Relaxed point defects in LaRhHg2 (Cmcm)

Each is one defect in a periodic cell, named by the atoms that it adds and removes. Nearby atoms may have rearranged, and its site needn't be the most stable one. Unless it was free, the lattice is the bulk crystal's, which may come from another functional.

One La vacancy (Hg24La11Rh12), relaxed in r2SCAN:
47
Lattice="0 9.8659 0 6.44 -4.9329 8.5996 0 -19.7317 -17.1992" pbc="T T T"
Hg 0 -16.344 -16.802
Rh 0 -12.19 -15.049
Hg 2.035 -11.253 -13.312
Hg 0 -6.478 -13.296
Hg 2.083 -18.29 -12.577
Hg 0 -13.401 -12.455
La 4.265 -20.321 -10.783
Rh 4.274 -17.748 -10.765
La 2.175 -15.388 -10.716
Rh 2.166 -12.815 -10.734
La 0 -10.418 -10.738
Rh 0 -7.86 -10.695
Hg 4.357 -13.357 -8.922
Hg 2.173 -8.401 -8.923
Hg 0 -3.484 -8.934
Hg 4.405 -16.186 -8.187
Hg 2.148 -11.286 -8.247
Hg 0 -6.347 -8.204
Rh 4.249 -11.801 -6.45
La 4.387 -9.255 -6.45
Rh 2.179 -6.864 -6.45
La 2.223 -4.324 -6.45
Rh 0 -1.955 -6.45
La 0 0.591 -6.45
Hg 4.405 -6.321 -4.713
Hg 2.148 -1.42 -4.653
Hg 0 3.518 -4.695
Hg 4.357 -13.357 -3.977
Hg 2.173 -8.401 -3.977
Hg 0 -3.484 -3.966
La 2.175 -5.523 -2.183
Rh 2.166 -2.95 -2.165
La 0 -0.552 -2.162
Rh 0 2.006 -2.205
La 4.265 -10.455 -2.116
Rh 4.274 -7.883 -2.135
Hg 0 6.331 -0.444
Hg 4.267 -3.468 -0.323
Hg 2.083 1.442 -0.322
Hg 4.293 -6.353 0.353
Hg 2.035 -1.388 0.413
Rh 4.261 -1.931 2.15
La 4.217 0.609 2.15
Rh 2.191 2.998 2.15
La 2.053 5.544 2.15
Hg 4.293 3.513 3.947
Hg 4.267 -3.468 4.623

One Rh vacancy (Hg24La12Rh11), relaxed in r2SCAN:
47
Lattice="0 9.8659 0 6.44 -4.9329 8.5996 0 -19.7317 -17.1992" pbc="T T T"
Hg 0 -16.214 -16.832
La 0 -9.174 -15.049
Hg 2.097 -11.311 -13.341
Hg 0 -6.348 -13.267
Hg 0 -13.317 -12.592
Hg 2.154 -18.296 -12.544
La 2.154 -15.385 -10.765
Rh 2.149 -12.813 -10.801
La 0 -10.449 -10.775
Rh 0 -7.863 -10.769
La 4.286 -20.318 -10.734
Rh 4.291 -17.746 -10.698
Hg 4.286 -13.363 -8.955
Hg 2.128 -8.425 -8.957
Hg 0 -3.497 -8.987
Hg 2.126 -11.33 -8.268
Hg 4.343 -16.244 -8.158
Hg 0 -6.375 -8.246
Rh 4.284 -11.867 -6.45
La 4.228 -9.327 -6.45
Rh 2.145 -6.936 -6.45
La 2.139 -4.352 -6.45
Rh 0 -2.015 -6.45
La 0 0.561 -6.45
Hg 4.343 -6.378 -4.741
Hg 0 3.49 -4.654
Hg 2.126 -1.464 -4.631
Hg 4.286 -13.363 -3.944
Hg 2.128 -8.425 -3.943
Hg 0 -3.497 -3.912
La 4.286 -10.452 -2.165
Rh 4.291 -7.88 -2.201
La 2.154 -5.519 -2.135
Rh 2.149 -2.947 -2.098
La 0 -0.583 -2.124
Rh 0 2.003 -2.13
Hg 4.312 -3.492 -0.357
Hg 2.154 1.435 -0.355
Hg 0 6.414 -0.308
Hg 4.314 -6.397 0.332
Hg 2.097 -1.446 0.441
Rh 4.295 -2.003 2.15
La 4.301 0.581 2.15
Rh 2.156 2.932 2.15
La 2.212 5.472 2.15
Hg 4.314 3.469 3.968
Hg 4.312 -3.492 4.657

One Hg vacancy (Hg23La12Rh12), relaxed in r2SCAN:
47
Lattice="0 9.8659 0 6.44 -4.9329 8.5996 0 -19.7317 -17.1992" pbc="T T T"
Rh 0.06 -11.827 -15.009
La 0.071 -9.274 -15.024
Hg 2.223 -11.324 -13.202
Hg 2.229 -18.277 -12.517
Hg 0.013 -13.381 -12.536
La 0.003 -10.429 -10.805
Rh 0.011 -7.867 -10.834
Rh 4.32 -17.62 -10.674
La 2.198 -15.372 -10.689
Rh 2.176 -12.837 -10.684
La 4.368 -20.319 -10.648
Hg 2.145 -8.421 -8.952
Hg 4.379 -13.207 -8.777
Hg 2.105 -11.322 -8.211
Hg 4.328 -16.22 -8.14
Rh 6.245 -21.039 -7.872
La 4.447 -9.464 -6.63
Rh 2.105 -6.928 -6.439
La 2.074 -4.413 -6.432
Rh -0.001 -2.023 -6.439
La 0.005 0.603 -6.438
Hg 6.419 -11.335 -4.779
Hg 4.273 -6.43 -4.692
Hg 2.164 -1.429 -4.717
Hg 4.26 -13.346 -3.966
Hg 2.092 -8.427 -3.892
La 4.276 -10.439 -2.17
Rh 4.281 -7.863 -2.152
Rh 2.154 -2.871 -2.168
La 2.051 -5.539 -2.069
Rh 0 2.259 -1.935
Hg 6.416 -8.436 -0.371
Hg 4.306 -3.488 -0.397
Hg 2.106 1.501 -0.304
Hg 0.057 6.309 -0.336
Hg 6.417 -11.327 0.322
Hg 4.33 -6.359 0.353
Hg 2.175 -1.424 0.368
Rh 2.191 2.938 2.137
La 2.138 5.51 2.127
Rh 4.312 -2.03 2.159
La 4.322 0.57 2.169
Hg 6.418 -1.437 3.983
Hg 4.316 3.527 3.954
Hg 6.423 -8.404 4.693
Hg 4.368 -3.479 4.755
La 6.429 -5.54 6.54
